Relaxed structures: amorphous SiO2/HfO2 with an oxide layer of 50% In and 50% Lu

Each slab has the added oxide between SiO2 below and HfO2 above. Learned potentials melted, quenched and relaxed it. DFT then relaxed only its middle, for up to 12 steps.

A slab (Hf24In4Lu4O108Si24), relaxed in r2SCAN:
164
Lattice="10.5 0 0 0 10.5 0 0 0 29" pbc="T T F"
O 7.371 4.934 5.228
O 4.651 5.591 5.2
O 2.756 3.813 5.436
O 6.246 7.569 5.415
O 1.428 1.684 5.476
O 9.384 2.866 5.47
O 9.777 0.232 5.74
Si 6.162 5.963 5.717
O 4.251 1.66 5.902
Si 10.389 1.69 6.044
Si 3.29 5.213 6.019
O 2.093 6.323 6.031
O 6.211 10.37 6.041
Si 2.782 2.344 6.124
O 6.855 2.518 6.08
Si 8.045 3.649 6.057
O 8.3 8.687 6.188
O 0.492 8.458 6.378
Si 6.706 8.83 6.361
Si 5.757 1.38 6.515
Si 9.676 9.382 6.624
Si 1.117 7.121 7.07
O 6.214 5.723 7.323
O 8.59 4.231 7.497
O 3.717 4.89 7.549
O 10.267 6.33 7.556
O 10.495 1.789 7.676
O 2.528 2.356 7.743
O 6.161 8.542 7.858
O 5.701 1.542 8.128
O 9.468 9.701 8.194
Si 9.78 4.975 8.322
O 2.06 7.514 8.341
O 0.676 4.146 8.36
Si 5.046 5.304 8.355
Si 1.121 2.605 8.517
O 5.565 4.031 9.197
O 4.795 6.652 9.222
Si 5.602 8.067 9.3
Si 5.796 2.45 9.463
Si 9.899 9.745 9.733
O 9.294 5.172 9.841
O 0.947 9.346 9.837
Si 1.679 7.891 9.918
O 1.291 2.212 10.039
O 4.741 9.272 9.95
O 7.274 2.2 10.091
O 9.441 0.693 10.294
O 6.788 7.784 10.367
O 4.738 1.968 10.544
O 0.768 6.702 10.543
O 9.15 8.651 10.67
Si 8.048 1.146 11.008
O 2.816 8.108 11.035
Si 10.262 5.568 11.084
Si 7.675 8.717 11.319
O 7.209 10.279 11.339
Si 3.936 9.244 11.388
Si 1.349 2.832 11.516
O 0.644 4.292 11.613
O 3.293 0.21 11.711
Si 4 1.674 11.943
O 2.863 2.873 12.058
O 9.273 5.999 12.271
O 8.482 1.862 12.396
O 0.635 1.768 12.478
O 4.817 8.814 12.655
O 7.702 8.115 12.849
Si 9.777 1.34 13.213
O 4.921 1.726 13.233
Si 8.399 6.689 13.438
O 9.714 10.246 13.44
O 7.161 5.869 14.001
Lu 5.688 8.701 14.503
O 9.925 2.109 14.626
O 9.418 7.165 14.594
O 1.352 8.559 14.827
Hf 9.807 9.062 14.975
O 2.628 1.747 15.063
In 1.345 3.232 15.227
Lu 4.938 1.734 15.297
O 7.044 1.756 15.283
O 4.675 7.059 15.29
Lu 5.945 5.349 15.598
In 2.219 10.31 15.586
O 4.419 10.072 15.741
O 7.758 9.289 15.768
Lu 2.559 7.158 16.006
Hf 8.553 2.576 16.077
O 10.226 4.039 16.122
O 4.627 3.749 16.175
O 2.199 4.951 16.251
O 0.128 10.331 16.342
O 7.549 4.236 16.555
O 2.5 8.973 17.384
O 8.594 1.254 17.584
Hf 7.432 10.016 17.581
O 1.063 6.892 17.671
O 5.677 0.81 17.788
Hf 3.738 4.593 17.781
Hf 0.37 5.007 17.76
O 2.502 0.906 17.881
O 5.785 5.551 17.937
O 9.111 6.207 17.948
O 3.602 6.638 17.855
O 5.915 8.691 18.161
Hf 4.114 9.896 18.177
In 0.572 10.009 18.287
Hf 7.686 4.856 18.455
O 8.923 9.068 18.512
O 1.873 3.814 18.566
O 9.484 3.77 18.665
O 4.213 3.106 19.097
Hf 5.36 7.064 19.343
Hf 2.217 7.248 19.395
Hf 5.765 1.865 19.534
In 9.02 1.974 19.526
Hf 2.4 2.07 19.456
Hf 9.464 7.399 19.517
O 7.121 3.289 19.56
O 3.853 8.506 19.673
O 0.486 1.053 19.779
O 0.684 8.585 19.765
O 0.476 5.968 19.949
O 7.402 6.373 19.9
O 7.375 0.579 19.953
O 3.992 0.673 19.951
O 3.843 5.819 20.024
O 2.179 1.881 21.614
O 5.673 1.879 21.608
O 9.182 1.882 21.607
O 2.179 7.129 21.611
O 5.676 7.13 21.611
O 9.18 7.133 21.608
O 2.177 4.607 21.805
O 5.674 4.609 21.8
O 9.176 4.611 21.801
O 2.179 9.856 21.802
O 5.675 9.858 21.807
O 9.179 9.862 21.803
Hf 0.43 0.478 22.095
Hf 3.927 0.477 22.1
Hf 7.427 0.476 22.094
Hf 0.426 5.727 22.094
Hf 3.926 5.728 22.096
Hf 7.426 5.728 22.094
Hf 2.176 3.143 23.196
Hf 5.675 3.142 23.19
Hf 9.176 3.141 23.189
Hf 2.177 8.392 23.194
Hf 5.677 8.391 23.195
Hf 9.178 8.394 23.191
O 0.427 1.853 23.566
O 3.928 1.854 23.569
O 7.428 1.852 23.559
O 0.424 4.294 23.62
O 3.927 4.295 23.622
O 7.424 4.292 23.616
O 0.427 7.104 23.562
O 3.926 7.103 23.566
O 7.428 7.103 23.563
O 0.427 9.546 23.62
O 3.925 9.544 23.627
O 7.427 9.544 23.619

A slab (Hf24In4Lu4O108Si24), relaxed in r2SCAN:
164
Lattice="10.5 0 0 0 10.5 0 0 0 29" pbc="T T F"
O 0.847 8.879 5.114
O 0.932 1.259 5.33
O 0.265 6.257 5.441
O 2.784 7.264 5.457
Si 1.23 7.497 5.885
O 1.045 3.868 6.035
Si 0.783 10.255 5.965
O 8.918 4.305 6.103
O 5.348 8.243 6.067
O 4.71 5.647 6.194
Si 10.377 4.962 6.348
Si 4.135 7.156 6.314
Si 1.398 2.364 6.459
O 9.794 10.191 6.562
O 8.168 1.87 6.685
O 2.973 2.084 6.761
O 4.761 0.127 6.851
O 6.418 3.913 6.881
O 2.071 10.156 6.984
Si 7.937 3.423 7.058
Si 5.804 9.42 7.135
O 7.31 9.97 7.066
Si 8.584 0.428 7.309
Si 3.33 0.616 7.39
Si 5.347 4.935 7.51
O 1.03 7.616 7.514
O 0.608 2.029 7.84
O 10.328 5.417 7.91
O 3.703 7.353 7.872
O 4.253 4.157 8.419
O 5.888 6.121 8.532
O 8.192 3.64 8.632
O 5.713 8.797 8.639
Si 0.256 6.779 8.679
O 9.165 0.664 8.831
Si 9.708 2.272 8.845
Si 4.938 7.411 8.929
O 3.46 0.611 8.998
O 9.452 7.667 9.209
O 1.182 6.499 9.92
Si 4.289 3.898 10.056
O 10.209 2.666 10.315
Si 3.143 1.001 10.499
O 3.576 2.548 10.547
O 4.677 7.473 10.54
O 5.886 3.788 10.552
Si 8.801 7.976 10.649
O 7.258 7.491 10.728
O 1.537 0.823 10.751
O 3.573 5.053 10.859
O 8.807 9.52 11.148
Si 0.507 1.815 11.464
O 3.913 0.117 11.563
O 8.291 4.774 11.561
In 1.826 5.673 11.582
Si 5.902 7.273 11.578
Si 6.708 4.443 11.759
O 9.594 7.117 11.79
O 5.957 5.796 12.249
O 7.31 0.87 12.424
O 9.92 1.047 12.396
O 1.307 2.813 12.438
Si 9.22 5.729 12.528
Si 8.714 10.465 12.46
O 0.146 5.036 12.894
O 5.874 8.284 12.865
O 6.718 3.466 13.113
O 2.542 6.634 13.232
Lu 4.571 9.984 13.335
Si 6.726 1.883 13.552
O 8.717 9.642 13.843
O 8.351 6.064 13.854
O 5.283 1.365 14.09
Hf 0.853 3.442 14.251
Lu 7.371 8.15 14.453
Si 2.469 6.132 14.72
O 3.081 9.544 14.778
O 7.601 1.853 14.917
O 2.51 4.45 14.946
O 0.978 1.672 15.074
O 9.615 3.578 15.242
Lu 7.712 4.53 15.278
O 5.872 9.582 15.425
O 3.872 6.469 15.543
O 1.208 6.597 15.611
O 7.013 6.662 15.899
O 5.803 3.297 16.031
In 2.087 0.213 16.135
In 4.228 8.433 16.139
Lu 9.45 1.563 16.176
Hf 5.893 1.174 16.284
In 4.266 4.563 16.421
O 3.83 0.961 17.07
O 7.656 0.684 17.165
O 0.52 0.585 17.382
O 8.445 5.287 17.369
O 2.321 8.565 17.375
Si 7.218 6.409 17.525
Hf 0.971 7.001 17.528
O 5.786 5.557 17.613
O 10.042 8.261 17.671
O 7.446 8.018 17.991
O 4.716 8.433 18.114
O 0.548 5.052 18.209
O 9.305 2.186 18.293
O 5.753 1.544 18.391
O 3.542 4.741 18.372
Hf 7.594 1.409 19.095
O 2.188 2.588 19.099
Hf 0.547 1.357 19.191
Hf 3.871 1.37 19.196
Hf 9.006 4.769 19.298
Hf 9.092 8.529 19.34
Hf 3.033 8.628 19.346
O 7.265 6.168 19.418
O 2.03 6.858 19.372
O 2.254 10.484 19.411
O 7.319 3.545 19.468
Hf 1.926 4.63 19.54
Hf 5.575 4.845 19.464
Hf 6.086 8.386 19.5
O 7.451 9.897 19.691
O 9.783 6.674 19.954
O 4.714 9.98 19.999
O 10.064 10.195 19.953
O 4.665 3.121 20.055
O 10.438 3.383 20.073
O 4.837 6.755 20.058
O 3.386 1.421 21.597
O 8.633 1.42 21.593
O 3.381 4.913 21.599
O 8.63 4.913 21.6
O 3.384 8.412 21.6
O 8.633 8.41 21.598
O 0.659 1.416 21.793
O 5.91 1.415 21.789
O 0.656 4.915 21.802
O 5.908 4.914 21.796
O 0.659 8.412 21.796
O 5.909 8.413 21.793
Hf 4.793 3.164 22.081
Hf 10.043 3.164 22.086
Hf 4.794 6.662 22.083
Hf 10.044 6.664 22.089
Hf 4.797 10.165 22.082
Hf 10.047 10.165 22.08
Hf 2.131 1.415 23.181
Hf 7.381 1.415 23.177
Hf 2.13 4.913 23.185
Hf 7.379 4.913 23.184
Hf 2.13 8.413 23.184
Hf 7.379 8.413 23.181
O 8.672 10.167 23.547
O 0.981 3.163 23.613
O 3.422 3.164 23.555
O 6.231 3.163 23.606
O 8.672 3.163 23.557
O 0.981 6.666 23.616
O 3.421 6.663 23.554
O 6.231 6.665 23.609
O 8.671 6.664 23.559
O 0.984 10.165 23.607
O 3.424 10.166 23.552
O 6.234 10.166 23.607
